Relaxed surfaces of Zr3SiO8 (I-42m)

Miller indices refer to the conventional cell with roughly a = 5.0 Å, c = 10.5 Å. A slab's termination, or an adsorbate's site, needn't be the most stable one. Unless it was free, the lattice is the bulk crystal's, which may come from another functional.

A (001) slab (16 O, 2 Si and 6 Zr atoms), relaxed in r2SCAN+rVV10 with the first 8 atoms held:
24
Lattice="4.9576 0 0 0 4.9576 0 0 0 24.6244" pbc="T T F"
Zr 2.479 0 10.985
Zr 0 2.479 10.985
O 4.018 0.94 11.913
O 0.94 4.018 11.913
O 1.482 1.482 12.712
O 3.476 3.476 12.712
Zr 0 0 13.59
Si 2.479 2.479 13.59
O 1.077 1.077 7.576
O 3.881 3.881 7.576
Si 0 0 8.254
Zr 2.479 2.479 8.418
O 3.937 1.021 9.141
O 1.021 3.937 9.141
O 1.557 1.557 10.104
O 3.401 3.401 10.104
O 3.482 1.475 14.445
O 1.475 3.482 14.445
O 0.954 0.954 15.305
O 4.004 4.004 15.305
Zr 2.479 0 16.189
Zr 0 2.479 16.189
O 3.61 1.348 17.149
O 1.348 3.61 17.149

A (100) slab (40 O, 5 Si and 15 Zr atoms), relaxed in r2SCAN+rVV10:
60
Lattice="4.9576 0 0 0 10.4233 0 0 0 26.9087" pbc="T T F"
O 3.708 1.176 7.424
O 1.249 9.247 7.424
O 4.022 4.149 7.724
O 0.935 6.274 7.724
Zr 0 0 8.452
Zr 2.849 2.605 8.457
Zr 2.108 7.819 8.457
Si 0 5.212 8.553
O 0.992 1.743 9.131
O 3.965 8.681 9.131
O 1.056 4.362 9.533
O 3.901 6.061 9.533
O 3.525 0.882 10.001
O 1.432 9.541 10.001
O 3.452 3.435 10.16
O 1.505 6.989 10.16
Si 2.479 0 10.938
Zr 0.114 2.545 10.933
Zr 4.844 7.878 10.933
Zr 2.479 5.212 10.997
O 1.472 0.901 11.892
O 1.529 3.534 11.936
O 3.428 6.89 11.936
O 3.485 9.523 11.892
O 4.027 1.663 12.516
O 3.948 4.335 12.473
O 1.009 6.089 12.473
O 0.931 8.76 12.516
Zr 0 0 13.454
Zr 2.479 2.623 13.454
Si 0 5.212 13.454
Zr 2.479 7.801 13.454
O 0.931 1.663 14.393
O 1.009 4.335 14.436
O 3.948 6.089 14.436
O 4.027 8.76 14.393
O 3.485 0.901 15.017
O 3.428 3.534 14.973
O 1.529 6.89 14.973
O 1.472 9.523 15.017
Zr 2.479 5.212 15.912
Si 2.479 0 15.971
Zr 4.844 2.545 15.976
Zr 0.114 7.878 15.976
O 1.505 3.435 16.748
O 3.452 6.989 16.748
O 1.432 0.882 16.907
O 3.525 9.541 16.907
O 3.901 4.362 17.376
O 1.056 6.061 17.376
O 3.965 1.743 17.778
O 0.992 8.681 17.778
Si 0 5.212 18.356
Zr 0 0 18.457
Zr 2.108 2.605 18.451
Zr 2.849 7.819 18.451
O 0.935 4.149 19.185
O 4.022 6.274 19.185
O 1.249 1.176 19.485
O 3.708 9.247 19.485

A (103) slab (32 O, 4 Si and 12 Zr atoms), relaxed in r2SCAN+rVV10 with the first 18 atoms held:
48
Lattice="4.9576 0 0 -2.4788 9.0808 0 0 0 26.0378" pbc="T T F"
O 3.419 5.214 10.984
O -0.94 8.309 11.081
Zr 0 6.516 11.204
O 3.961 2.679 11.785
Zr 2.479 0.961 11.915
O 1.482 8.324 12.046
Zr 2.479 4.487 12.627
O 1.539 2.694 12.75
O 0.94 5.789 12.847
O -1.482 6.691 13.19
Si 2.479 8.012 13.338
O 0.997 0.252 13.486
O 3.419 1.154 13.829
O -0.94 4.249 13.926
Zr 0 2.457 14.049
O 1.482 7.7 14.63
Zr 0 5.982 14.761
O 1.482 4.264 14.892
O 1.379 5.821 7.518
O 1.837 3.262 7.942
O 0.872 8.524 7.917
O 0.856 0.42 8.111
Si 0.56 6.983 8.242
Zr 2.447 1.493 8.441
O -0.925 6.577 8.807
Zr 2.503 4.843 8.96
O 3.968 3.243 9.193
O 1.447 6.858 9.747
Zr 2.531 8.704 9.677
O 3.466 0.825 10.082
O 1.057 1.726 10.318
Si -0.014 3.01 10.473
O 1.012 4.33 10.563
Zr 2.513 0.346 15.464
O 0.932 1.648 15.644
O -0.978 7.641 15.668
O 3.429 2.522 15.993
Si 2.432 3.83 16.174
O 3.571 5.041 16.366
O 0.985 6.218 16.849
O 3.737 0.098 17.01
Zr 2.624 7.562 17.183
O 1.399 3.586 17.406
Zr 0 1.798 17.508
O 1.07 0.205 17.935
Zr -0.217 5.065 18.085
O -1.504 6.46 18.64
O -0.75 3.26 18.694

A (105) slab (48 O, 6 Si and 18 Zr atoms), relaxed in r2SCAN+rVV10 with the first 27 atoms held:
72
Lattice="4.9576 0 0 -2.4788 13.4451 0 0 0 26.7325" pbc="T T F"
O 1.539 5.822 11.343
O 0.997 3.28 11.546
Zr 2.479 7.6 11.602
O 1.482 11.473 11.847
O 3.419 4.089 12.072
O 0.94 8.827 12.094
Zr 0 13.18 12.083
O 3.961 1.442 12.319
Zr 0 5.315 12.563
O -1.482 9.636 12.62
O -0.94 7.093 12.822
Si 2.479 10.895 13.044
O 1.539 1.252 13.265
Zr 2.479 3.03 13.524
O -1.482 12.155 13.467
O 1.482 6.903 13.769
O 0.94 4.257 14.015
Zr 0 8.61 14.005
O 0.94 12.964 13.994
O 1.482 10.317 14.24
Zr 0 0.745 14.485
O 3.476 5.066 14.542
O 4.018 2.523 14.744
Si 2.479 6.325 14.965
O -0.94 10.127 15.187
O 3.476 7.585 15.389
Zr 0 11.905 15.446
O 3.74 1.815 7.346
O -0.919 7.401 8.024
Zr -0.234 3.371 8.076
O -1.378 13.275 8.12
O 3.304 4.599 8.3
Zr 2.787 8.937 8.511
O -1.043 10.491 8.574
Zr 2.511 1.07 8.735
O 0.822 5.286 8.788
O 1.506 2.799 8.945
Si -0.021 6.639 9.171
O 1.504 10.519 9.218
Zr -2.234 12.187 9.519
O 1.13 7.824 9.569
O 3.979 2.587 9.929
O 1.029 13.306 10.004
Zr 2.415 4.409 10.097
O -1.423 8.712 10.302
O -1.038 6.128 10.397
Zr 0.146 10.014 10.61
O 1.047 0.77 10.699
O -0.915 11.693 10.941
Si 0.033 2.013 11.15
O 1.425 2.183 15.68
O 0.968 8.33 15.924
O -1.6 13.012 15.882
Zr -0.061 3.99 16.018
O 1.521 5.747 16.206
Zr 2.583 9.369 16.49
O 3.504 0.507 16.598
O 1.507 11.282 16.777
Si 2.398 1.754 16.952
O -0.921 5.61 17.213
O 3.32 3.059 17.301
Zr 0.134 7.385 17.539
O 0.869 3.722 17.758
O -0.854 11.413 17.764
Zr -2.311 13.018 17.804
O -1.509 8.398 17.912
Zr 2.296 4.973 18.041
O 1.458 1.045 18.114
Si 0.651 10.948 18.238
O 0.98 9.397 18.333
O 1.291 6.43 18.861
O 1.405 12.076 19.129

A (001) slab (24 O, 3 Si and 9 Zr atoms), relaxed in r2SCAN+rVV10 with the first 16 atoms held:
36
Lattice="4.9576 0 0 0 4.9576 0 0 0 29.836" pbc="T T F"
O 4.018 0.94 11.913
O 0.94 4.018 11.913
O 1.482 1.482 12.712
O 3.476 3.476 12.712
Zr 0 0 13.59
Si 2.479 2.479 13.59
O 3.476 1.482 14.469
O 1.482 3.476 14.469
O 0.94 0.94 15.268
O 4.018 4.018 15.268
Zr 2.479 0 16.196
Zr 0 2.479 16.196
O 3.419 1.539 17.124
O 1.539 3.419 17.124
O 0.997 0.997 17.923
O 3.961 3.961 17.923
O 1.077 1.077 7.58
O 3.881 3.881 7.58
Si 0 0 8.259
Zr 2.479 2.479 8.423
O 3.937 1.021 9.146
O 1.021 3.937 9.146
O 1.557 1.557 10.108
O 3.401 3.401 10.108
Zr 2.479 0 10.99
Zr 0 2.479 10.99
Si 0 0 18.795
Zr 2.479 2.479 18.811
O 3.956 1.002 19.657
O 1.002 3.956 19.657
O 1.526 1.526 20.519
O 3.432 3.432 20.519
Zr 2.479 0 21.4
Zr 0 2.479 21.4
O 3.827 1.131 22.361
O 1.131 3.827 22.361
